Relaxed crystal structures

Na4F (R-3m), relaxed in r2SCAN:
{"group": "R-3m", "cell": {"a": 3.499, "c": 36.689}, "sites": [["F", "3a", 0, 0, 0], ["Na", "6c", 0, 0, 0.3688], ["Na", "6c", 0, 0, 0.2101]]}

Mg4O (R-3m), relaxed in r2SCAN:
{"group": "R-3m", "cell": {"a": 3.104, "c": 30.544}, "sites": [["O", "3a", 0, 0, 0], ["Mg", "6c", 0, 0, 0.3734], ["Mg", "6c", 0, 0, 0.2091]]}

Na2Ca2N (R-3m), relaxed in r2SCAN:
{"group": "R-3m", "cell": {"a": 3.61, "c": 38.405}, "sites": [["N", "3a", 0, 0, 0], ["Ca", "6c", 0, 0, 0.3657], ["Na", "6c", 0, 0, 0.209]]}

Na3F2 (R-3m), relaxed in r2SCAN:
{"group": "R-3m", "cell": {"a": 3.312, "c": 25.678}, "sites": [["Na", "3a", 0, 0, 0], ["F", "6c", 0, 0, 0.3844], ["Na", "6c", 0, 0, 0.2298]]}

Na4Cl (R-3m), relaxed in r2SCAN:
{"group": "R-3m", "cell": {"a": 3.815, "c": 39.283}, "sites": [["Cl", "3a", 0, 0, 0], ["Na", "6c", 0, 0, 0.3771], ["Na", "6c", 0, 0, 0.2073]]}

Na2Mg2N (R-3m), relaxed in r2SCAN:
{"group": "R-3m", "cell": {"a": 3.27, "c": 35.019}, "sites": [["N", "3a", 0, 0, 0], ["Mg", "6c", 0, 0, 0.3626], ["Na", "6c", 0, 0, 0.2132]]}

Na4F (R-3m), relaxed in r2SCAN:
{"group": "R-3m", "cell": {"a": 3.504, "c": 72.549}, "sites": [["Na", "3a", 0, 0, 0], ["Na", "3b", 0, 0, 0.5], ["Na", "6c", 0, 0, 0.0796], ["Na", "6c", 0, 0, 0.2101], ["Na", "6c", 0, 0, 0.3684], ["F", "6c", 0, 0, 0.3159]]}

Na4F (Cmcm), relaxed in r2SCAN:
{"group": "Cmcm", "cell": {"a": 4.433, "b": 58.772, "c": 4.469}, "sites": [["F", "4c", 0, 0.0244, 0.25], ["F", "4c", 0, 0.4829, 0.25], ["Na", "4c", 0, 0.521, 0.25], ["Na", "4c", 0, 0.98, 0.25], ["Na", "4c", 0, 0.0653, 0.25], ["Na", "4c", 0, 0.4019, 0.25], ["Na", "4c", 0, 0.1315, 0.25], ["Na", "4c", 0, 0.3348, 0.25], ["Na", "4c", 0, 0.1996, 0.25], ["Na", "4c", 0, 0.2667, 0.25]]}
